Relaxed surfaces of BaCu2Te2 (Pnma)

Miller indices refer to the conventional cell with roughly a = 10.1 Å, b = 4.5 Å, c = 11.6 Å. A slab's termination, or an adsorbate's site, needn't be the most stable one. Unless it was free, the lattice is the bulk crystal's, which may come from another functional.

A (210) slab (16 Ba, 32 Cu and 32 Te atoms), relaxed in r2SCAN+rVV10 with the first 28 atoms held:
80
Lattice="11.4289 0 0 0 13.37 0 0 0 28.9269" pbc="T T F"
Te 0.442 1.933 12.175
Te 5.272 8.618 12.175
Te 6.157 4.752 12.637
Te 10.987 11.437 12.637
Te 7.649 0.908 13.079
Te 9.495 7.593 13.079
Ba 9.403 4.014 13.288
Ba 7.74 10.699 13.288
Cu 10.136 0.322 13.596
Cu 7.007 7.007 13.596
Cu 5.21 0.165 13.734
Cu 0.504 6.85 13.734
Cu 6.219 2.758 14.395
Cu 10.925 9.443 14.395
Cu 1.293 2.602 14.532
Cu 4.422 9.287 14.532
Ba 3.689 5.595 14.841
Ba 2.026 12.28 14.841
Te 3.78 2.015 15.05
Te 1.934 8.7 15.05
Te 0.442 4.857 15.491
Te 5.272 11.542 15.491
Te 10.987 0.991 15.953
Te 6.157 7.676 15.953
Te 7.649 3.832 16.395
Te 9.495 10.517 16.395
Ba 7.74 0.253 16.604
Ba 9.403 6.938 16.604
Ba 2.125 6.41 8.321
Ba 3.589 13.095 8.321
Te 1.939 3.003 8.476
Te 3.775 9.688 8.476
Cu 4.39 3.569 8.653
Te 5.387 5.871 8.712
Cu 1.325 10.254 8.653
Te 0.327 12.556 8.712
Te 6.163 1.776 9.208
Te 10.981 8.461 9.208
Te 9.453 4.654 9.823
Te 7.69 11.339 9.823
Ba 9.355 1.123 9.913
Ba 7.788 7.808 9.913
Cu 6.812 4.141 10.129
Cu 10.331 10.826 10.129
Cu 0.502 4.007 10.459
Cu 5.212 10.692 10.459
Cu 10.961 6.477 10.99
Cu 6.183 13.162 10.99
Cu 4.454 6.37 11.075
Cu 1.261 13.055 11.075
Ba 3.697 2.647 11.533
Ba 2.018 9.332 11.533
Te 1.972 5.792 11.817
Te 3.742 12.477 11.817
Cu 5.231 3.014 17.082
Cu 0.484 9.699 17.082
Cu 10.232 3.365 17.16
Cu 6.912 10.05 17.16
Cu 6.054 5.557 17.374
Cu 11.09 12.242 17.374
Cu 0.537 5.241 18.006
Cu 5.178 11.926 18.006
Ba 2.204 1.808 18.075
Ba 3.51 8.493 18.075
Cu 10.36 1.232 18.499
Cu 6.783 7.917 18.499
Te 3.821 4.9 18.562
Te 1.893 11.585 18.562
Te 5.309 1.008 18.974
Te 0.405 7.693 18.974
Cu 10.171 5.824 19.618
Cu 6.973 12.509 19.618
Te 11.132 3.457 19.708
Cu 5.725 5.996 19.717
Te 6.011 10.142 19.708
Cu 11.418 12.681 19.717
Ba 7.708 3.245 19.842
Ba 9.435 9.93 19.842
Te 9.169 0.025 20.464
Te 7.975 6.71 20.464

A (210) slab (16 Ba, 32 Cu and 32 Te atoms), relaxed in r2SCAN+rVV10 with the first 28 atoms held:
80
Lattice="11.4289 0 0 0 13.37 0 0 0 28.4039" pbc="T T F"
Te 3.78 2.015 11.871
Te 1.934 8.7 11.871
Te 0.442 4.857 12.313
Te 5.272 11.542 12.313
Te 10.987 0.991 12.775
Te 6.157 7.676 12.775
Te 7.649 3.832 13.216
Te 9.495 10.517 13.216
Ba 7.74 0.253 13.425
Ba 9.403 6.938 13.425
Cu 10.136 3.246 13.734
Cu 7.007 9.931 13.734
Cu 5.21 3.089 13.872
Cu 0.504 9.774 13.872
Cu 6.219 5.682 14.532
Cu 10.925 12.367 14.532
Cu 1.293 5.526 14.67
Cu 4.422 12.211 14.67
Ba 2.026 1.834 14.978
Ba 3.689 8.519 14.978
Te 3.78 4.939 15.187
Te 1.934 11.624 15.187
Te 5.272 1.096 15.629
Te 0.442 7.781 15.629
Te 10.987 3.915 16.091
Te 6.157 10.6 16.091
Te 9.495 0.071 16.533
Te 7.649 6.756 16.533
Te 2.211 5.845 7.926
Te 3.503 12.53 7.926
Ba 3.623 2.621 8.359
Ba 2.092 9.306 8.359
Te 0.336 2.287 8.71
Cu 0.023 6.611 8.656
Cu 4.483 6.615 8.675
Te 5.378 8.972 8.71
Cu 1.231 13.3 8.675
Cu 5.692 13.296 8.656
Te 6.148 4.725 9.303
Te 10.995 11.409 9.303
Te 7.689 0.896 9.784
Te 9.454 7.58 9.784
Ba 9.32 4.027 10.152
Ba 7.823 10.712 10.152
Cu 10.739 0.46 10.252
Cu 6.404 7.145 10.252
Cu 5.466 0.348 11.006
Cu 0.248 7.033 11.006
Cu 1.209 2.547 11.139
Cu 4.505 9.232 11.139
Cu 6.211 2.822 11.165
Cu 10.932 9.507 11.165
Ba 3.662 5.556 11.642
Ba 2.053 12.241 11.642
Ba 7.767 3.216 16.762
Ba 9.376 9.901 16.762
Cu 5.218 5.95 17.239
Cu 0.497 12.635 17.239
Cu 10.22 6.224 17.265
Cu 6.924 12.909 17.265
Cu 11.181 1.739 17.398
Cu 5.963 8.424 17.398
Cu 5.025 1.627 18.152
Cu 0.69 8.312 18.152
Ba 2.109 4.744 18.252
Ba 3.606 11.429 18.252
Te 1.975 1.191 18.62
Te 3.74 7.876 18.62
Te 5.281 4.047 19.1
Te 0.434 10.732 19.1
Cu 6.946 2.157 19.728
Cu 11.406 2.161 19.748
Te 11.093 6.485 19.694
Cu 5.737 8.846 19.748
Cu 10.198 8.842 19.728
Te 6.05 13.17 19.694
Ba 7.806 6.151 20.044
Ba 9.337 12.836 20.044
Te 9.218 2.927 20.478
Te 7.926 9.612 20.478

A (201) slab (24 Ba, 48 Cu and 48 Te atoms), relaxed in r2SCAN+rVV10 with the first 50 atoms held:
120
Lattice="8.8422 0 0 0 24.961 0 0 0 29.5753" pbc="T T F"
Cu 1.105 16.464 12.238
Cu 5.526 16.464 12.238
Te 1.105 13.833 12.311
Te 5.526 13.833 12.311
Ba 1.105 20.052 12.492
Ba 5.526 20.052 12.492
Cu 1.105 2.254 12.77
Cu 5.526 2.254 12.77
Te 1.105 9.417 12.756
Te 5.526 9.417 12.756
Te 1.105 24.623 13.053
Te 5.526 24.623 13.053
Ba 1.105 6.049 13.16
Ba 5.526 6.049 13.16
Cu 3.316 23.105 13.153
Cu 7.737 23.105 13.153
Te 3.316 3.457 13.396
Te 7.737 3.457 13.396
Cu 1.105 11.869 14.027
Cu 5.526 11.869 14.027
Cu 3.316 9.063 14.066
Cu 7.737 9.063 14.066
Te 1.105 17.475 14.697
Te 5.526 17.475 14.697
Ba 3.316 14.883 14.933
Ba 7.737 14.883 14.933
Cu 1.105 22.788 14.94
Cu 5.526 22.788 14.94
Te 3.316 21.27 15.04
Te 7.737 21.27 15.04
Te 3.316 11.515 15.337
Te 7.737 11.515 15.337
Cu 3.316 18.678 15.323
Cu 7.737 18.678 15.323
Ba 3.316 0.88 15.601
Ba 7.737 0.88 15.601
Te 3.316 7.099 15.782
Te 7.737 7.099 15.782
Cu 3.316 4.468 15.855
Cu 7.737 4.468 15.855
Cu 1.105 5.998 16.83
Cu 5.526 5.998 16.83
Te 1.105 3.367 16.903
Te 5.526 3.367 16.903
Ba 1.105 9.586 17.084
Ba 5.526 9.586 17.084
Te 1.105 23.912 17.348
Te 5.526 23.912 17.348
Cu 1.105 16.749 17.361
Cu 5.526 16.749 17.361
Te 1.105 19.604 7.565
Te 5.526 19.634 7.555
Ba 5.526 5.937 8.22
Te 5.526 9.97 8.303
Te 1.105 10.096 8.384
Cu 1.105 12.646 8.633
Cu 5.526 12.564 8.564
Te 3.336 13.888 8.669
Te 7.717 13.888 8.669
Ba 1.105 16.501 8.771
Ba 5.526 16.538 8.762
Cu 3.317 19.833 8.91
Cu 7.736 19.833 8.91
Cu 3.303 8.892 9.053
Cu 7.75 8.892 9.053
Cu 1.105 21.162 9.511
Cu 5.526 21.172 9.514
Te 5.526 2.979 9.822
Te 1.105 2.967 10.004
Cu 1.105 8.386 10.352
Cu 5.526 8.36 10.41
Te 3.271 6.725 10.465
Te 7.781 6.725 10.465
Ba 3.301 0.514 10.566
Ba 7.752 0.514 10.566
Te 3.314 22.054 10.618
Te 7.739 22.054 10.618
Cu 3.337 4.115 10.685
Cu 7.715 4.115 10.685
Ba 3.313 11.406 11.07
Ba 7.74 11.406 11.07
Cu 3.324 14.935 11.197
Cu 7.729 14.935 11.197
Te 3.316 17.574 11.163
Te 7.737 17.574 11.163
Ba 1.105 20.544 17.723
Ba 5.526 20.551 17.737
Cu 3.317 12.548 17.762
Cu 7.736 12.548 17.762
Te 1.105 14.183 17.765
Te 5.526 14.184 17.771
Te 3.317 17.96 17.943
Te 7.736 17.96 17.943
Cu 5.526 1.345 18.644
Cu 3.342 23.664 18.736
Cu 7.71 23.664 18.736
Cu 1.105 1.554 18.832
Cu 1.105 12.017 19.148
Cu 5.526 12.015 19.149
Ba 3.322 4.429 19.304
Ba 7.731 4.429 19.304
Te 1.105 7.015 19.427
Te 5.526 7.022 19.43
Cu 3.314 8.299 19.53
Cu 7.738 8.299 19.53
Te 3.315 10.86 19.805
Te 7.738 10.86 19.805
Te 3.355 1.152 20.06
Te 7.697 1.152 20.06
Ba 3.311 15.553 20.183
Ba 7.742 15.553 20.183
Cu 3.304 18.899 20.464
Cu 7.748 18.899 20.464
Te 3.36 21.587 20.452
Te 7.693 21.587 20.452
Cu 5.526 20.198 20.916
Cu 1.105 20.268 20.856
Ba 1.105 23.957 21.263
Te 1.105 17.815 21.582
Te 5.526 17.774 21.592

A (101) slab (8 Ba, 16 Cu and 16 Te atoms), relaxed in r2SCAN+rVV10 with the first 16 atoms held:
40
Lattice="4.4211 0 0 0 15.205 0 0 0 30.057" pbc="T T F"
Te 1.105 13.815 12.209
Ba 3.316 4.479 12.634
Cu 1.105 1.331 12.68
Ba 1.105 10.726 13.611
Cu 3.316 13.874 13.565
Te 3.316 1.39 14.035
Cu 1.105 6.991 14.385
Te 3.316 8.327 14.619
Te 1.105 4.605 15.438
Te 3.316 12.519 15.794
Cu 3.316 3.189 15.992
Ba 1.105 0.079 16.283
Cu 3.316 10.033 16.657
Cu 1.105 11.786 17.126
Ba 3.316 6.536 17.5
Cu 1.105 3.425 17.791
Te 1.105 12.954 7.854
Te 3.316 5.957 8.123
Ba 1.105 8.58 8.841
Cu 3.316 12.043 8.799
Cu 3.316 3.828 9.482
Cu 1.105 5.231 9.487
Ba 3.316 15.082 9.899
Te 1.105 2.625 10.309
Cu 1.105 12.015 10.273
Te 3.316 10.466 10.829
Te 1.105 6.818 11.649
Cu 3.316 8.131 11.939
Te 1.105 9.3 18.001
Te 3.316 1.975 18.308
Te 1.105 13.414 19.265
Te 1.105 5.265 19.872
Ba 3.316 10.812 20.116
Cu 3.316 14.248 20.398
Cu 3.316 6.386 20.762
Ba 1.105 2.096 20.98
Cu 1.105 7.641 21.23
Cu 1.105 14.305 21.729
Te 3.316 8.335 22.342
Te 3.316 0.007 22.759

A (111) slab (12 Ba, 24 Cu and 24 Te atoms), relaxed in r2SCAN+rVV10:
60
Lattice="10.9598 0 0 1.7834 12.1238 0 0 0 27.8699" pbc="T T F"
Te 7.273 0.167 8.238
Cu 9.848 10.025 8.615
Ba 6.435 10 9.013
Ba 5.28 3.808 9.076
Te 3.563 1.017 9.557
Te 2.989 9.577 9.627
Te 10.15 7.886 9.734
Cu 1.859 2.846 9.895
Cu 3.876 7.225 9.938
Cu 8.226 1.642 10.054
Te 6.364 6.776 10.174
Te 10.721 1.617 10.486
Te 2.415 5.201 10.529
Cu 5.989 0.629 10.604
Cu 1.561 7.722 10.943
Cu 3.658 11.71 10.904
Ba 9.968 4.857 11.274
Ba 11.148 10.804 11.392
Cu 8.326 8.208 11.551
Te 6.923 2.841 11.884
Te 7.535 10.665 12.214
Cu 6.308 5.35 12.36
Ba 4.644 8.612 12.749
Ba 3.517 2.537 12.756
Cu 10.881 1.676 13.07
Cu 2.034 5.786 13.127
Cu 6.609 0.694 13.496
Te 3.655 11.803 13.474
Te 12.14 8.237 13.56
Te 8.291 6.647 13.678
Te 4.452 5.476 14.192
Te 0.603 3.887 14.31
Te 9.088 0.321 14.396
Cu 6.134 11.43 14.374
Cu 10.709 6.338 14.743
Cu 1.862 10.448 14.8
Ba 8.099 3.512 15.121
Ba 9.226 9.587 15.114
Cu 6.435 6.774 15.51
Te 5.208 1.459 15.656
Te 5.821 9.283 15.986
Cu 4.417 3.916 16.318
Ba 1.595 1.319 16.478
Ba 2.775 7.267 16.596
Cu 11.182 4.402 16.927
Cu 9.085 0.413 16.966
Te 10.328 6.923 17.341
Cu 6.755 11.495 17.266
Te 2.022 10.507 17.384
Te 6.38 5.348 17.696
Cu 4.518 10.482 17.816
Cu 8.867 4.899 17.932
Cu 10.885 9.278 17.975
Te 2.593 4.238 18.136
Te 9.754 2.546 18.243
Te 9.181 11.107 18.313
Ba 7.464 8.316 18.794
Ba 6.309 2.124 18.857
Cu 2.895 2.099 19.254
Te 5.47 11.957 19.632
